Relaxed structures from a DFT study of AsH3 adsorbed on hydroxylated rutile SnO2(110), with 4.7 terminal OH and 4.7 bridging OH per nm²

They can include metastable forms and reference structures, such as a clean host or a free molecule. Learned potentials proposed many of the starting structures, and made any amorphous part.

A slab (AsH27O108Sn48), relaxed in r2SCAN+rVV10 with the first 90 atoms held:
184
Lattice="11.7086 0 0 4.0184 10.9974 0 0 0 32" pbc="T T F"
H 0.828 0.143 5.003
H 3.453 1.976 5.006
H 6.062 3.806 5
H 8.692 5.643 5.003
H 11.317 7.475 5.007
H 13.927 9.304 5.001
O 2.922 1.295 5.444
O 5.537 3.125 5.444
O 8.164 4.962 5.444
O 10.786 6.794 5.445
O 13.402 8.622 5.445
O 4.319 10.459 5.444
H 6.565 1.755 5.693
H 9.187 3.588 5.692
H 11.807 5.422 5.694
H 2.718 7.256 5.695
H 5.341 9.089 5.694
H 7.963 10.921 5.693
O 7.095 1.01 6.107
O 9.716 2.843 6.107
O 12.337 4.676 6.109
O 3.249 6.51 6.108
O 5.871 8.343 6.108
O 8.492 10.176 6.108
O 9.669 0.12 7.24
O 12.29 1.953 7.241
O 3.202 3.786 7.242
O 5.824 5.619 7.24
O 8.445 7.452 7.241
O 11.066 9.284 7.242
Sn 2.659 1.777 7.392
Sn 5.279 3.61 7.392
Sn 7.901 5.443 7.391
Sn 10.522 7.275 7.392
Sn 13.143 9.109 7.392
Sn 4.056 10.942 7.392
Sn 8.5 1.793 7.465
Sn 11.122 3.626 7.466
Sn 2.034 5.459 7.466
Sn 4.655 7.292 7.465
Sn 7.277 9.125 7.465
Sn 9.898 10.958 7.466
O 4.719 1.633 7.638
O 7.339 3.466 7.635
O 9.961 5.299 7.638
O 12.582 7.132 7.638
O 3.494 8.965 7.635
O 6.116 10.798 7.637
O 7.262 0.776 8.745
O 9.883 2.609 8.745
O 12.504 4.442 8.746
O 3.417 6.274 8.745
O 6.038 8.107 8.745
O 8.659 9.94 8.746
O 11.658 0.071 9.449
O 2.571 1.904 9.449
O 5.192 3.738 9.449
O 7.813 5.571 9.449
O 10.434 7.403 9.45
O 13.056 9.236 9.45
Sn 1.314 0.911 10.747
O 5.114 1.058 10.712
Sn 3.936 2.744 10.747
O 7.735 2.891 10.712
Sn 6.556 4.577 10.747
O 10.356 4.724 10.713
Sn 9.178 6.41 10.747
O 12.977 6.557 10.713
Sn 11.799 8.243 10.747
O 3.89 8.39 10.713
Sn 14.42 10.076 10.748
O 6.511 10.223 10.714
Sn 7.173 0.904 10.802
Sn 9.794 2.737 10.802
Sn 12.415 4.57 10.802
Sn 3.328 6.403 10.802
Sn 5.949 8.236 10.802
Sn 8.57 10.069 10.803
O 9.226 0.759 10.857
O 11.847 2.592 10.857
O 2.76 4.425 10.857
O 5.381 6.258 10.858
O 8.002 8.091 10.858
O 10.623 9.924 10.857
O 2.657 1.782 12.054
O 5.278 3.615 12.054
O 7.899 5.448 12.054
O 10.52 7.28 12.055
O 13.141 9.114 12.055
O 4.054 10.947 12.054
O 7.123 0.976 12.849
O 9.744 2.809 12.848
O 12.364 4.641 12.848
O 3.278 6.476 12.848
O 5.898 8.308 12.848
O 8.521 10.141 12.848
O 9.642 0.164 14.044
O 12.263 1.998 14.044
O 3.176 3.831 14.044
O 5.797 5.664 14.043
O 8.417 7.495 14.044
O 11.039 9.33 14.045
Sn 11.695 0.02 14.099
Sn 2.607 1.853 14.099
Sn 5.229 3.686 14.1
Sn 7.849 5.518 14.101
Sn 10.47 7.351 14.1
Sn 13.092 9.184 14.1
Sn 5.845 0.014 14.157
O 4.667 1.699 14.188
Sn 8.466 1.846 14.155
O 7.288 3.532 14.192
Sn 11.086 3.679 14.157
O 9.908 5.364 14.19
Sn 13.708 5.512 14.153
O 12.53 7.198 14.191
Sn 4.621 7.345 14.155
O 3.442 9.03 14.19
Sn 7.242 9.177 14.152
O 6.064 10.863 14.191
O 8.608 10.011 15.449
O 7.211 0.854 15.456
O 9.83 2.681 15.455
O 12.454 4.518 15.451
O 3.365 6.349 15.452
O 5.986 8.183 15.453
O 11.606 0.145 16.155
O 2.52 1.98 16.153
O 5.145 3.812 16.157
O 7.758 5.644 16.16
O 10.382 7.479 16.155
O 13.004 9.312 16.157
O 5.056 1.118 17.246
O 10.304 4.787 17.249
O 7.69 2.954 17.288
O 12.928 6.621 17.266
O 3.839 8.452 17.266
O 6.462 10.284 17.268
Sn 1.284 0.961 17.432
Sn 3.903 2.794 17.433
Sn 6.523 4.625 17.443
Sn 9.146 6.457 17.436
Sn 11.765 8.292 17.435
Sn 14.387 10.126 17.434
Sn 7.118 0.979 17.515
Sn 9.749 2.809 17.514
Sn 12.364 4.643 17.507
Sn 3.278 6.475 17.509
Sn 5.899 8.307 17.51
Sn 8.521 10.139 17.503
O 11.827 2.632 17.647
O 9.197 0.801 17.677
O 2.733 4.468 17.662
O 5.354 6.3 17.665
O 7.976 8.132 17.664
O 10.597 9.964 17.657
O 2.687 1.744 18.792
O 5.306 3.572 18.794
O 7.93 5.409 18.8
O 10.553 7.24 18.793
O 13.173 9.075 18.796
O 4.088 10.907 18.791
H 3.217 1.001 19.206
H 5.832 2.814 19.202
H 8.454 4.67 19.226
H 11.086 6.49 19.2
H 13.704 8.326 19.205
H 4.619 10.159 19.203
O 6.781 1.432 19.456
O 9.559 3.33 19.457
O 12.084 5.116 19.453
O 3.017 6.964 19.459
O 5.635 8.79 19.459
O 8.275 10.629 19.455
H 6.188 0.764 19.834
H 11.505 4.449 19.855
H 2.497 6.281 19.906
H 5.102 8.11 19.895
H 7.762 9.945 19.908
H 9.249 2.588 20
H 12.184 10.329 21.419
As 9.354 0.263 21.47
H 14.362 10.112 21.512
H 9.305 0.348 22.985

A slab (AsH27O108Sn48), relaxed in r2SCAN+rVV10 with the first 90 atoms held:
184
Lattice="11.7086 0 0 4.0184 10.9974 0 0 0 32" pbc="T T F"
H 0.828 0.143 5.003
H 3.453 1.976 5.006
H 6.062 3.806 5
H 8.692 5.643 5.003
H 11.317 7.475 5.007
H 13.927 9.304 5.001
O 2.922 1.295 5.444
O 5.537 3.125 5.444
O 8.164 4.962 5.444
O 10.786 6.794 5.445
O 13.402 8.622 5.445
O 4.319 10.459 5.444
H 6.565 1.755 5.693
H 9.187 3.588 5.692
H 11.807 5.422 5.694
H 2.718 7.256 5.695
H 5.341 9.089 5.694
H 7.963 10.921 5.693
O 7.095 1.01 6.107
O 9.716 2.843 6.107
O 12.337 4.676 6.109
O 3.249 6.51 6.108
O 5.871 8.343 6.108
O 8.492 10.176 6.108
O 9.669 0.12 7.24
O 12.29 1.953 7.241
O 3.202 3.786 7.242
O 5.824 5.619 7.24
O 8.445 7.452 7.241
O 11.066 9.284 7.242
Sn 2.659 1.777 7.392
Sn 5.279 3.61 7.392
Sn 7.901 5.443 7.391
Sn 10.522 7.275 7.392
Sn 13.143 9.109 7.392
Sn 4.056 10.942 7.392
Sn 8.5 1.793 7.465
Sn 11.122 3.626 7.466
Sn 2.034 5.459 7.466
Sn 4.655 7.292 7.465
Sn 7.277 9.125 7.465
Sn 9.898 10.958 7.466
O 4.719 1.633 7.638
O 7.339 3.466 7.635
O 9.961 5.299 7.638
O 12.582 7.132 7.638
O 3.494 8.965 7.635
O 6.116 10.798 7.637
O 7.262 0.776 8.745
O 9.883 2.609 8.745
O 12.504 4.442 8.746
O 3.417 6.274 8.745
O 6.038 8.107 8.745
O 8.659 9.94 8.746
O 11.658 0.071 9.449
O 2.571 1.904 9.449
O 5.192 3.738 9.449
O 7.813 5.571 9.449
O 10.434 7.403 9.45
O 13.056 9.236 9.45
Sn 1.314 0.911 10.747
O 5.114 1.058 10.712
Sn 3.936 2.744 10.747
O 7.735 2.891 10.712
Sn 6.556 4.577 10.747
O 10.356 4.724 10.713
Sn 9.178 6.41 10.747
O 12.977 6.557 10.713
Sn 11.799 8.243 10.747
O 3.89 8.39 10.713
Sn 14.42 10.076 10.748
O 6.511 10.223 10.714
Sn 7.173 0.904 10.802
Sn 9.794 2.737 10.802
Sn 12.415 4.57 10.802
Sn 3.328 6.403 10.802
Sn 5.949 8.236 10.802
Sn 8.57 10.069 10.803
O 9.226 0.759 10.857
O 11.847 2.592 10.857
O 2.76 4.425 10.857
O 5.381 6.258 10.858
O 8.002 8.091 10.858
O 10.623 9.924 10.857
O 2.657 1.782 12.054
O 5.278 3.615 12.054
O 7.899 5.448 12.054
O 10.52 7.28 12.055
O 13.141 9.114 12.055
O 4.054 10.947 12.054
O 7.124 0.977 12.847
O 9.744 2.809 12.848
O 12.366 4.642 12.849
O 3.277 6.474 12.848
O 5.899 8.309 12.848
O 8.519 10.141 12.848
O 9.642 0.166 14.045
O 12.263 1.997 14.044
O 3.175 3.831 14.044
O 5.798 5.664 14.044
O 8.418 7.497 14.044
O 11.038 9.328 14.044
Sn 11.695 0.02 14.1
Sn 2.607 1.853 14.099
Sn 5.229 3.686 14.099
Sn 7.85 5.519 14.1
Sn 10.47 7.351 14.102
Sn 13.091 9.185 14.1
Sn 5.845 0.013 14.152
O 4.666 1.699 14.191
Sn 8.466 1.847 14.156
O 7.288 3.532 14.188
Sn 11.088 3.679 14.155
O 9.909 5.364 14.192
Sn 13.707 5.512 14.157
O 12.529 7.197 14.19
Sn 4.621 7.345 14.153
O 3.442 9.031 14.19
Sn 7.242 9.178 14.155
O 6.064 10.863 14.19
O 7.211 0.846 15.449
O 9.832 2.687 15.456
O 12.451 4.514 15.455
O 3.367 6.351 15.451
O 5.986 8.182 15.452
O 8.608 10.016 15.453
O 11.607 0.148 16.157
O 2.519 1.979 16.155
O 5.141 3.813 16.154
O 7.766 5.645 16.157
O 10.38 7.477 16.16
O 13.003 9.312 16.156
O 7.677 2.951 17.245
O 12.925 6.62 17.248
O 5.064 1.12 17.268
O 10.311 4.787 17.289
O 3.84 8.454 17.266
O 6.46 10.285 17.265
Sn 1.281 0.962 17.433
Sn 3.905 2.794 17.432
Sn 6.524 4.628 17.433
Sn 9.144 6.458 17.444
Sn 11.767 8.29 17.436
Sn 14.386 10.125 17.435
Sn 7.124 0.975 17.503
Sn 9.739 2.812 17.515
Sn 12.37 4.643 17.514
Sn 3.276 6.476 17.507
Sn 5.899 8.309 17.509
Sn 8.521 10.14 17.51
O 2.74 4.466 17.647
O 9.2 0.8 17.657
O 11.818 2.634 17.677
O 5.354 6.302 17.662
O 7.976 8.133 17.665
O 10.598 9.965 17.664
O 2.691 1.742 18.791
O 5.308 3.577 18.792
O 7.926 5.405 18.794
O 10.551 7.243 18.8
O 13.174 9.073 18.793
O 4.086 10.909 18.796
H 3.221 0.994 19.202
H 5.838 2.834 19.206
H 8.453 4.647 19.202
H 11.075 6.504 19.226
H 13.708 8.323 19.2
H 4.617 10.16 19.206
O 6.879 1.465 19.455
O 9.4 3.265 19.456
O 12.181 5.164 19.457
O 2.997 6.95 19.453
O 5.639 8.798 19.459
O 8.255 10.624 19.459
H 8.806 2.596 19.832
H 6.366 0.781 19.909
H 2.418 6.284 19.854
H 5.12 8.115 19.907
H 7.721 9.944 19.894
H 11.876 4.423 20.002
H 10.795 1.171 21.41
H 1.266 0.972 21.511
As 11.977 2.112 21.464
H 11.923 2.198 22.979

A slab (AsH27O108Sn48), relaxed in r2SCAN+rVV10 with the first 90 atoms held:
184
Lattice="11.7086 0 0 4.0184 10.9974 0 0 0 32" pbc="T T F"
H 0.828 0.143 5.003
H 3.453 1.976 5.006
H 6.062 3.806 5
H 8.692 5.643 5.003
H 11.317 7.475 5.007
H 13.927 9.304 5.001
O 2.922 1.295 5.444
O 5.537 3.125 5.444
O 8.164 4.962 5.444
O 10.786 6.794 5.445
O 13.402 8.622 5.445
O 4.319 10.459 5.444
H 6.565 1.755 5.693
H 9.187 3.588 5.692
H 11.807 5.422 5.694
H 2.718 7.256 5.695
H 5.341 9.089 5.694
H 7.963 10.921 5.693
O 7.095 1.01 6.107
O 9.716 2.843 6.107
O 12.337 4.676 6.109
O 3.249 6.51 6.108
O 5.871 8.343 6.108
O 8.492 10.176 6.108
O 9.669 0.12 7.24
O 12.29 1.953 7.241
O 3.202 3.786 7.242
O 5.824 5.619 7.24
O 8.445 7.452 7.241
O 11.066 9.284 7.242
Sn 2.659 1.777 7.392
Sn 5.279 3.61 7.392
Sn 7.901 5.443 7.391
Sn 10.522 7.275 7.392
Sn 13.143 9.109 7.392
Sn 4.056 10.942 7.392
Sn 8.5 1.793 7.465
Sn 11.122 3.626 7.466
Sn 2.034 5.459 7.466
Sn 4.655 7.292 7.465
Sn 7.277 9.125 7.465
Sn 9.898 10.958 7.466
O 4.719 1.633 7.638
O 7.339 3.466 7.635
O 9.961 5.299 7.638
O 12.582 7.132 7.638
O 3.494 8.965 7.635
O 6.116 10.798 7.637
O 7.262 0.776 8.745
O 9.883 2.609 8.745
O 12.504 4.442 8.746
O 3.417 6.274 8.745
O 6.038 8.107 8.745
O 8.659 9.94 8.746
O 11.658 0.071 9.449
O 2.571 1.904 9.449
O 5.192 3.738 9.449
O 7.813 5.571 9.449
O 10.434 7.403 9.45
O 13.056 9.236 9.45
Sn 1.314 0.911 10.747
O 5.114 1.058 10.712
Sn 3.936 2.744 10.747
O 7.735 2.891 10.712
Sn 6.556 4.577 10.747
O 10.356 4.724 10.713
Sn 9.178 6.41 10.747
O 12.977 6.557 10.713
Sn 11.799 8.243 10.747
O 3.89 8.39 10.713
Sn 14.42 10.076 10.748
O 6.511 10.223 10.714
Sn 7.173 0.904 10.802
Sn 9.794 2.737 10.802
Sn 12.415 4.57 10.802
Sn 3.328 6.403 10.802
Sn 5.949 8.236 10.802
Sn 8.57 10.069 10.803
O 9.226 0.759 10.857
O 11.847 2.592 10.857
O 2.76 4.425 10.857
O 5.381 6.258 10.858
O 8.002 8.091 10.858
O 10.623 9.924 10.857
O 2.657 1.782 12.054
O 5.278 3.615 12.054
O 7.899 5.448 12.054
O 10.52 7.28 12.055
O 13.141 9.114 12.055
O 4.054 10.947 12.054
O 7.122 0.975 12.848
O 9.744 2.809 12.848
O 12.364 4.642 12.848
O 3.279 6.475 12.847
O 5.899 8.308 12.849
O 8.521 10.14 12.849
O 9.643 0.165 14.044
O 12.263 1.998 14.043
O 3.175 3.83 14.044
O 5.797 5.664 14.045
O 8.418 7.496 14.044
O 11.039 9.329 14.045
Sn 11.695 0.02 14.1
Sn 2.607 1.852 14.102
Sn 5.228 3.686 14.1
Sn 7.85 5.518 14.099
Sn 10.471 7.351 14.099
Sn 13.092 9.185 14.099
Sn 5.844 0.013 14.158
O 4.666 1.699 14.19
Sn 8.466 1.846 14.153
O 7.287 3.532 14.19
Sn 11.087 3.679 14.155
O 9.909 5.364 14.191
Sn 13.708 5.511 14.152
O 12.53 7.197 14.191
Sn 4.622 7.346 14.157
O 3.443 9.031 14.188
Sn 7.242 9.177 14.156
O 6.064 10.863 14.192
O 3.366 6.345 15.449
O 7.212 0.852 15.451
O 9.832 2.683 15.452
O 12.453 4.517 15.453
O 5.988 8.186 15.456
O 8.606 10.012 15.455
O 11.611 0.146 16.157
O 2.516 1.978 16.16
O 5.139 3.813 16.155
O 7.762 5.646 16.157
O 10.382 7.477 16.155
O 13.005 9.312 16.154
O 5.062 1.121 17.248
O 3.832 8.449 17.245
O 7.686 2.955 17.265
O 10.305 4.786 17.265
O 12.928 6.618 17.268
O 6.466 10.285 17.29
Sn 1.281 0.959 17.444
Sn 3.904 2.791 17.436
Sn 6.523 4.626 17.434
Sn 9.145 6.46 17.434
Sn 11.768 8.292 17.432
Sn 14.387 10.126 17.434
Sn 7.122 0.977 17.507
Sn 9.744 2.809 17.509
Sn 12.366 4.641 17.51
Sn 3.279 6.474 17.503
Sn 5.894 8.31 17.516
Sn 8.525 10.141 17.515
O 10.603 9.964 17.647
O 9.199 0.803 17.662
O 11.821 2.634 17.665
O 2.734 4.466 17.664
O 5.355 6.298 17.657
O 7.973 8.133 17.678
O 2.688 1.744 18.8
O 5.311 3.574 18.793
O 7.932 5.409 18.795
O 10.554 7.241 18.791
O 13.171 9.076 18.793
O 4.081 10.904 18.794
H 3.213 1.005 19.226
H 5.844 2.824 19.2
H 8.462 4.66 19.205
H 11.085 6.492 19.202
H 13.702 8.332 19.206
H 4.608 10.146 19.202
O 6.842 1.451 19.453
O 9.484 3.299 19.458
O 12.099 5.124 19.459
O 3.034 6.964 19.455
O 5.555 8.762 19.456
O 8.336 10.664 19.457
H 4.96 8.094 19.832
H 6.262 0.785 19.854
H 8.965 2.616 19.907
H 11.565 4.444 19.894
H 2.523 6.28 19.909
H 8.032 9.923 20.003
H 6.956 6.668 21.395
H 9.136 6.482 21.518
As 8.131 7.616 21.47
H 8.061 7.689 22.984

A slab (AsH27O108Sn48), relaxed in r2SCAN+rVV10 with the first 90 atoms held:
184
Lattice="11.7086 0 0 4.0184 10.9974 0 0 0 32" pbc="T T F"
H 0.828 0.143 5.003
H 3.453 1.976 5.006
H 6.062 3.806 5
H 8.692 5.643 5.003
H 11.317 7.475 5.007
H 13.927 9.304 5.001
O 2.922 1.295 5.444
O 5.537 3.125 5.444
O 8.164 4.962 5.444
O 10.786 6.794 5.445
O 13.402 8.622 5.445
O 4.319 10.459 5.444
H 6.565 1.755 5.693
H 9.187 3.588 5.692
H 11.807 5.422 5.694
H 2.718 7.256 5.695
H 5.341 9.089 5.694
H 7.963 10.921 5.693
O 7.095 1.01 6.107
O 9.716 2.843 6.107
O 12.337 4.676 6.109
O 3.249 6.51 6.108
O 5.871 8.343 6.108
O 8.492 10.176 6.108
O 9.669 0.12 7.24
O 12.29 1.953 7.241
O 3.202 3.786 7.242
O 5.824 5.619 7.24
O 8.445 7.452 7.241
O 11.066 9.284 7.242
Sn 2.659 1.777 7.392
Sn 5.279 3.61 7.392
Sn 7.901 5.443 7.391
Sn 10.522 7.275 7.392
Sn 13.143 9.109 7.392
Sn 4.056 10.942 7.392
Sn 8.5 1.793 7.465
Sn 11.122 3.626 7.466
Sn 2.034 5.459 7.466
Sn 4.655 7.292 7.465
Sn 7.277 9.125 7.465
Sn 9.898 10.958 7.466
O 4.719 1.633 7.638
O 7.339 3.466 7.635
O 9.961 5.299 7.638
O 12.582 7.132 7.638
O 3.494 8.965 7.635
O 6.116 10.798 7.637
O 7.262 0.776 8.745
O 9.883 2.609 8.745
O 12.504 4.442 8.746
O 3.417 6.274 8.745
O 6.038 8.107 8.745
O 8.659 9.94 8.746
O 11.658 0.071 9.449
O 2.571 1.904 9.449
O 5.192 3.738 9.449
O 7.813 5.571 9.449
O 10.434 7.403 9.45
O 13.056 9.236 9.45
Sn 1.314 0.911 10.747
O 5.114 1.058 10.712
Sn 3.936 2.744 10.747
O 7.735 2.891 10.712
Sn 6.556 4.577 10.747
O 10.356 4.724 10.713
Sn 9.178 6.41 10.747
O 12.977 6.557 10.713
Sn 11.799 8.243 10.747
O 3.89 8.39 10.713
Sn 14.42 10.076 10.748
O 6.511 10.223 10.714
Sn 7.173 0.904 10.802
Sn 9.794 2.737 10.802
Sn 12.415 4.57 10.802
Sn 3.328 6.403 10.802
Sn 5.949 8.236 10.802
Sn 8.57 10.069 10.803
O 9.226 0.759 10.857
O 11.847 2.592 10.857
O 2.76 4.425 10.857
O 5.381 6.258 10.858
O 8.002 8.091 10.858
O 10.623 9.924 10.857
O 2.657 1.782 12.054
O 5.278 3.615 12.054
O 7.899 5.448 12.054
O 10.52 7.28 12.055
O 13.141 9.114 12.055
O 4.054 10.947 12.054
O 7.123 0.976 12.848
O 9.744 2.809 12.848
O 12.365 4.642 12.848
O 3.277 6.475 12.848
O 5.898 8.308 12.848
O 8.52 10.141 12.848
O 9.642 0.165 14.044
O 12.263 1.998 14.044
O 3.176 3.831 14.044
O 5.796 5.664 14.044
O 8.417 7.496 14.044
O 11.039 9.33 14.044
Sn 11.695 0.02 14.099
Sn 2.607 1.853 14.099
Sn 5.229 3.686 14.101
Sn 7.849 5.519 14.1
Sn 10.47 7.352 14.1
Sn 13.092 9.184 14.1
Sn 5.845 0.014 14.156
O 4.667 1.699 14.19
Sn 8.466 1.846 14.154
O 7.287 3.532 14.191
Sn 11.087 3.679 14.156
O 9.908 5.365 14.19
Sn 13.708 5.512 14.154
O 12.53 7.198 14.191
Sn 4.621 7.345 14.155
O 3.442 9.031 14.19
Sn 7.242 9.178 14.154
O 6.063 10.864 14.19
O 7.211 0.852 15.454
O 9.831 2.682 15.453
O 12.454 4.516 15.452
O 3.365 6.349 15.452
O 5.986 8.183 15.452
O 8.608 10.015 15.451
O 11.606 0.146 16.155
O 2.52 1.981 16.155
O 5.142 3.812 16.158
O 7.76 5.644 16.157
O 10.382 7.479 16.156
O 13.002 9.313 16.156
O 5.061 1.12 17.261
O 7.687 2.954 17.276
O 10.305 4.787 17.255
O 12.927 6.619 17.265
O 3.838 8.452 17.263
O 6.461 10.285 17.263
Sn 1.283 0.961 17.432
Sn 3.903 2.794 17.437
Sn 6.524 4.627 17.439
Sn 9.144 6.459 17.436
Sn 11.765 8.291 17.436
Sn 14.387 10.124 17.434
Sn 7.122 0.977 17.512
Sn 9.745 2.811 17.51
Sn 12.364 4.643 17.509
Sn 3.277 6.475 17.51
Sn 5.899 8.308 17.51
Sn 8.52 10.141 17.508
O 9.201 0.803 17.671
O 11.822 2.633 17.657
O 2.733 4.467 17.663
O 5.355 6.3 17.663
O 7.975 8.133 17.662
O 10.597 9.965 17.66
O 2.686 1.743 18.794
O 5.308 3.575 18.796
O 7.929 5.412 18.795
O 10.551 7.24 18.793
O 13.171 9.074 18.792
O 4.088 10.905 18.791
H 3.216 0.997 19.206
H 5.837 2.827 19.208
H 8.46 4.669 19.212
H 11.082 6.492 19.204
H 13.703 8.331 19.21
H 4.622 10.155 19.201
O 6.842 1.445 19.46
O 9.518 3.328 19.455
O 12.093 5.12 19.456
O 3.021 6.963 19.457
O 5.635 8.802 19.456
O 8.263 10.626 19.457
H 6.292 0.769 19.882
H 11.536 4.448 19.876
H 2.503 6.282 19.908
H 5.099 8.131 19.903
H 7.737 9.946 19.901
H 9.076 2.628 19.957
H 9.214 0.443 20.627
H 10.982 1.468 21.396
As 10.289 0.145 21.655
H 9.453 0.743 22.774

A slab (AsH27O108Sn48), relaxed in r2SCAN+rVV10 with the first 90 atoms held:
184
Lattice="11.7086 0 0 4.0184 10.9974 0 0 0 32" pbc="T T F"
H 0.828 0.143 5.003
H 3.453 1.976 5.006
H 6.062 3.806 5
H 8.692 5.643 5.003
H 11.317 7.475 5.007
H 13.927 9.304 5.001
O 2.922 1.295 5.444
O 5.537 3.125 5.444
O 8.164 4.962 5.444
O 10.786 6.794 5.445
O 13.402 8.622 5.445
O 4.319 10.459 5.444
H 6.565 1.755 5.693
H 9.187 3.588 5.692
H 11.807 5.422 5.694
H 2.718 7.256 5.695
H 5.341 9.089 5.694
H 7.963 10.921 5.693
O 7.095 1.01 6.107
O 9.716 2.843 6.107
O 12.337 4.676 6.109
O 3.249 6.51 6.108
O 5.871 8.343 6.108
O 8.492 10.176 6.108
O 9.669 0.12 7.24
O 12.29 1.953 7.241
O 3.202 3.786 7.242
O 5.824 5.619 7.24
O 8.445 7.452 7.241
O 11.066 9.284 7.242
Sn 2.659 1.777 7.392
Sn 5.279 3.61 7.392
Sn 7.901 5.443 7.391
Sn 10.522 7.275 7.392
Sn 13.143 9.109 7.392
Sn 4.056 10.942 7.392
Sn 8.5 1.793 7.465
Sn 11.122 3.626 7.466
Sn 2.034 5.459 7.466
Sn 4.655 7.292 7.465
Sn 7.277 9.125 7.465
Sn 9.898 10.958 7.466
O 4.719 1.633 7.638
O 7.339 3.466 7.635
O 9.961 5.299 7.638
O 12.582 7.132 7.638
O 3.494 8.965 7.635
O 6.116 10.798 7.637
O 7.262 0.776 8.745
O 9.883 2.609 8.745
O 12.504 4.442 8.746
O 3.417 6.274 8.745
O 6.038 8.107 8.745
O 8.659 9.94 8.746
O 11.658 0.071 9.449
O 2.571 1.904 9.449
O 5.192 3.738 9.449
O 7.813 5.571 9.449
O 10.434 7.403 9.45
O 13.056 9.236 9.45
Sn 1.314 0.911 10.747
O 5.114 1.058 10.712
Sn 3.936 2.744 10.747
O 7.735 2.891 10.712
Sn 6.556 4.577 10.747
O 10.356 4.724 10.713
Sn 9.178 6.41 10.747
O 12.977 6.557 10.713
Sn 11.799 8.243 10.747
O 3.89 8.39 10.713
Sn 14.42 10.076 10.748
O 6.511 10.223 10.714
Sn 7.173 0.904 10.802
Sn 9.794 2.737 10.802
Sn 12.415 4.57 10.802
Sn 3.328 6.403 10.802
Sn 5.949 8.236 10.802
Sn 8.57 10.069 10.803
O 9.226 0.759 10.857
O 11.847 2.592 10.857
O 2.76 4.425 10.857
O 5.381 6.258 10.858
O 8.002 8.091 10.858
O 10.623 9.924 10.857
O 2.657 1.782 12.054
O 5.278 3.615 12.054
O 7.899 5.448 12.054
O 10.52 7.28 12.055
O 13.141 9.114 12.055
O 4.054 10.947 12.054
O 5.893 8.297 12.85
O 7.134 0.974 12.86
O 9.757 2.803 12.867
O 12.368 4.629 12.868
O 3.275 6.462 12.86
O 8.531 10.143 12.85
Sn 5.854 0.015 14.143
Sn 11.699 0.013 14.101
O 9.645 0.16 14.111
Sn 2.612 1.844 14.101
O 12.268 1.992 14.118
Sn 5.235 3.678 14.099
O 3.18 3.824 14.117
Sn 7.856 5.513 14.1
O 5.799 5.663 14.103
Sn 4.616 7.338 14.142
Sn 10.475 7.342 14.099
O 8.417 7.497 14.085
Sn 7.243 9.175 14.107
Sn 13.096 9.176 14.099
O 11.037 9.328 14.102
O 4.671 1.692 14.229
Sn 8.474 1.847 14.157
O 7.292 3.53 14.239
Sn 11.091 3.676 14.18
O 9.91 5.36 14.229
Sn 13.705 5.504 14.164
O 12.531 7.194 14.236
O 3.448 9.025 14.228
O 6.067 10.855 14.226
O 7.191 0.87 15.487
O 9.817 2.679 15.5
O 12.456 4.528 15.504
O 3.363 6.372 15.483
O 5.986 8.224 15.463
O 8.563 10.038 15.461
O 11.654 0.091 16.212
O 2.563 1.902 16.212
O 5.17 3.768 16.2
O 7.773 5.644 16.198
O 10.378 7.464 16.191
O 13.028 9.284 16.194
O 10.308 4.772 17.317
O 7.681 2.92 17.441
O 12.964 6.62 17.391
Sn 11.774 8.265 17.45
O 3.881 8.463 17.428
Sn 7.133 0.94 17.519
Sn 1.277 0.964 17.483
O 5.051 1.093 17.465
Sn 3.902 2.799 17.463
Sn 9.76 2.799 17.544
Sn 6.543 4.609 17.455
Sn 9.164 6.437 17.473
Sn 3.299 6.455 17.515
Sn 5.924 8.264 17.47
Sn 8.547 10.099 17.466
Sn 14.38 10.123 17.46
Sn 12.373 4.634 17.557
O 6.485 10.256 17.644
O 11.83 2.623 17.697
O 2.748 4.468 17.73
O 5.377 6.282 17.685
O 10.597 9.93 17.652
O 9.196 0.792 17.774
O 7.974 8.124 17.818
O 2.636 1.826 18.887
O 5.288 3.609 18.873
O 7.93 5.404 18.864
O 10.56 7.238 18.857
O 13.149 9.098 18.863
O 4.022 10.969 18.89
H 5.779 2.906 19.341
H 8.458 4.67 19.283
H 11.096 6.482 19.254
H 13.661 8.376 19.295
H 3.107 1.158 19.409
H 4.496 10.274 19.376
O 9.607 3.327 19.523
O 12.065 5.087 19.514
O 3.217 6.971 19.536
O 6.72 1.065 19.572
H 4.558 7.743 19.742
O 5.414 8.315 19.683
O 8.68 10.523 19.682
H 5.528 0.091 19.753
H 11.44 4.429 19.86
H 7.485 0.8 20.095
H 9.357 2.584 20.081
H 2.889 6.248 20.085
H 8.802 9.707 20.188
H 6.287 6.319 20.933
As 6.61 7.802 20.988
H 5.62 8.031 22.128
